Relaxed crystal structures

Cs3LaV2O8 (P-3m1), relaxed in r2SCAN:
{"group": "P-3m1", "cell": {"a": 6.256, "c": 8.353}, "sites": [["Cs", "1a", 0, 0, 0], ["Cs", "2d", "1/3", "2/3", 0.2815], ["La", "1b", 0, 0, 0.5], ["V", "2d", "1/3", "2/3", 0.7354], ["O", "2d", "1/3", "2/3", 0.9335], ["O", "6i", 0.1817, 0.8183, 0.6675]]}

RbK2SmV2O8 (P-3m1), relaxed in r2SCAN:
{"group": "P-3m1", "cell": {"a": 6.009, "c": 7.68}, "sites": [["Rb", "1a", 0, 0, 0], ["K", "2d", "1/3", "2/3", 0.3103], ["Sm", "1b", 0, 0, 0.5], ["V", "2d", "1/3", "2/3", 0.7596], ["O", "2d", "1/3", "2/3", 0.9742], ["O", "6i", 0.1775, 0.8225, 0.6798]]}

RbK2ScV2O8 (P-3m1), relaxed in r2SCAN:
{"group": "P-3m1", "cell": {"a": 5.773, "c": 7.53}, "sites": [["Rb", "1a", 0, 0, 0], ["K", "2d", "1/3", "2/3", 0.3104], ["Sc", "1b", 0, 0, 0.5], ["V", "2d", "1/3", "2/3", 0.7441], ["O", "2d", "1/3", "2/3", 0.963], ["O", "6i", 0.1708, 0.8292, 0.6639]]}

RbK2TbV2O8 (P-3m1), relaxed in r2SCAN:
{"group": "P-3m1", "cell": {"a": 5.954, "c": 7.637}, "sites": [["Rb", "1a", 0, 0, 0], ["K", "2d", "1/3", "2/3", 0.3112], ["Tb", "1b", 0, 0, 0.5], ["V", "2d", "1/3", "2/3", 0.7561], ["O", "2d", "1/3", "2/3", 0.9719], ["O", "6i", 0.176, 0.824, 0.6759]]}

CsK2ScV2O8 (P-3m1), relaxed in r2SCAN:
{"group": "P-3m1", "cell": {"a": 5.8, "c": 7.716}, "sites": [["Cs", "1a", 0, 0, 0], ["K", "2d", "1/3", "2/3", 0.2997], ["Sc", "1b", 0, 0, 0.5], ["V", "2d", "1/3", "2/3", 0.7344], ["O", "2d", "1/3", "2/3", 0.9486], ["O", "6i", 0.1713, 0.8287, 0.6577]]}
